Relaxed structures: R-3m Bi(0001) on Cmcm LaRh(010)

7 cells of Bi(0001) on 8 of LaRh(010), with [10-10] along [100]; the film is strained by +3.5% and +1.2% in the plane and −3.1% along its normal. The learned potential PET-MAD placed the film on the substrate, for up to three pairs of terminations. DFT then relaxed up to 6 Å on each side of the interface, with the rest of the substrate held and the rest of the film rigid, and the same atoms of each slab alone.

The interface (Bi42La32Rh32), relaxed in r2SCAN+rVV10:
106
Lattice="-7.9319 0 0 -3.966 -16.3913 0 0 0 33.6" pbc="T T F"
La -9.92 -15.363 6.511
La -5.954 -15.363 6.511
La -9.92 -11.265 6.511
La -5.954 -11.265 6.511
La -5.954 -7.168 6.511
La -1.988 -7.168 6.511
La -5.954 -3.07 6.511
La -1.988 -3.07 6.511
Rh -7.944 -13.319 7.084
Rh -3.978 -13.319 7.084
Rh -7.944 -9.222 7.084
Rh -3.978 -9.222 7.084
Rh -7.944 -5.124 7.084
Rh -3.978 -5.124 7.084
Rh -7.944 -1.026 7.084
Rh -3.978 -1.026 7.084
Rh -7.932 -15.367 9.089
Rh -3.966 -15.367 9.089
Rh -7.932 -11.269 9.089
Rh -3.966 -11.269 9.089
Rh -7.932 -7.171 9.089
Rh -3.966 -7.171 9.089
Rh -7.932 -3.073 9.089
Rh -3.966 -3.073 9.089
La -9.92 -13.315 9.613
La -5.954 -13.315 9.613
La -9.92 -9.217 9.613
La -5.954 -9.217 9.613
La -5.954 -5.119 9.613
La -1.988 -5.119 9.613
La -5.954 -1.022 9.613
La -1.988 -1.022 9.613
La -7.937 -15.365 12.14
La -3.972 -15.362 12.141
La -7.929 -11.256 12.127
La -3.977 -11.251 12.143
La -7.927 -7.169 12.117
La -3.977 -7.169 12.134
La -7.924 -3.083 12.129
La -3.975 -3.087 12.143
Rh -1.983 -1.041 12.747
Rh -9.913 -13.302 12.756
Rh -5.959 -13.289 12.759
Rh -9.908 -9.193 12.751
Rh -5.962 -9.184 12.784
Rh -5.957 -5.15 12.787
Rh -1.975 -5.155 12.751
Rh -5.961 -1.042 12.768
Rh -5.961 -15.382 14.714
Rh -9.927 -15.349 14.742
Rh -9.925 -11.232 14.714
Rh -1.994 -7.173 14.732
Rh -1.989 -3.111 14.702
Rh -5.952 -11.252 14.784
Rh -5.932 -7.172 14.834
Rh -5.949 -3.087 14.794
La -7.933 -13.3 15.293
La -3.974 -13.262 15.32
La -7.914 -9.206 15.312
La -7.903 -5.136 15.312
La -3.98 -1.075 15.319
La -7.931 -1.038 15.292
La -3.966 -9.161 15.367
La -3.963 -5.176 15.368
Bi -9.929 -15.385 17.527
Bi -5.965 -15.342 17.495
Bi -9.822 -11.136 17.504
Bi -9.639 -7.167 17.546
Bi -1.883 -3.214 17.491
Bi -6.051 -11.094 17.605
Bi -6.064 -3.233 17.619
Bi -6.164 -7.159 17.686
Bi -3.952 -13.136 18.744
Bi -3.958 -1.205 18.737
Bi -7.959 -13.242 18.804
Bi -3.869 -9 18.833
Bi -3.888 -5.329 18.838
Bi -7.978 -1.085 18.808
Bi -6.151 -14.218 21.531
Bi -10.123 -11.856 21.515
Bi -6.171 -9.527 21.503
Bi -2.2 -7.184 21.495
Bi -6.171 -4.833 21.499
Bi -2.192 -2.507 21.518
Bi -6.149 -0.145 21.531
Bi -8.828 -14.209 23.083
Bi -4.862 -11.868 23.083
Bi -8.828 -9.526 23.083
Bi -4.862 -7.185 23.083
Bi -8.828 -4.843 23.083
Bi -4.862 -2.501 23.083
Bi -0.896 -0.16 23.083
Bi -3.565 -14.19 25.586
Bi -7.531 -11.849 25.586
Bi -3.565 -9.507 25.586
Bi -7.531 -7.165 25.586
Bi -3.565 -4.824 25.586
Bi -7.531 -2.482 25.586
Bi -3.565 -0.141 25.586
Bi -6.226 -14.194 27.134
Bi -10.192 -11.852 27.134
Bi -6.226 -9.511 27.134
Bi -2.26 -7.169 27.134
Bi -6.226 -4.828 27.134
Bi -2.26 -2.486 27.134
Bi -6.226 -0.144 27.134

The strained slab of R-3m Bi(0001) alone (Bi42), relaxed in r2SCAN+rVV10:
42
Lattice="-7.9319 0 0 -3.966 -16.3913 0 0 0 23.04" pbc="T T F"
Bi -8.696 -14.188 6.733
Bi -4.73 -11.847 6.733
Bi -8.696 -9.505 6.733
Bi -4.73 -7.164 6.733
Bi -8.696 -4.822 6.733
Bi -4.73 -2.48 6.733
Bi -0.764 -0.139 6.733
Bi -11.361 -14.191 8.312
Bi -7.394 -11.85 8.312
Bi -3.429 -9.508 8.312
Bi -7.394 -7.166 8.312
Bi -3.429 -4.825 8.312
Bi -7.394 -2.483 8.312
Bi -3.429 -0.141 8.312
Bi -6.112 -14.187 10.72
Bi -10.077 -11.845 10.72
Bi -6.112 -9.504 10.72
Bi -2.146 -7.162 10.72
Bi -6.112 -4.82 10.72
Bi -2.146 -2.479 10.72
Bi -6.112 -0.137 10.72
Bi -8.776 -14.191 12.274
Bi -4.81 -11.85 12.274
Bi -8.776 -9.508 12.274
Bi -4.81 -7.167 12.274
Bi -8.776 -4.825 12.274
Bi -4.81 -2.483 12.274
Bi -0.844 -0.142 12.274
Bi -3.512 -14.172 14.777
Bi -7.478 -11.831 14.777
Bi -3.512 -9.489 14.777
Bi -7.478 -7.147 14.777
Bi -3.512 -4.806 14.777
Bi -7.478 -2.464 14.777
Bi -3.512 -0.123 14.777
Bi -6.174 -14.176 16.325
Bi -10.14 -11.834 16.325
Bi -6.174 -9.493 16.325
Bi -2.208 -7.151 16.325
Bi -6.174 -4.81 16.325
Bi -2.208 -2.468 16.325
Bi -6.174 -0.126 16.325
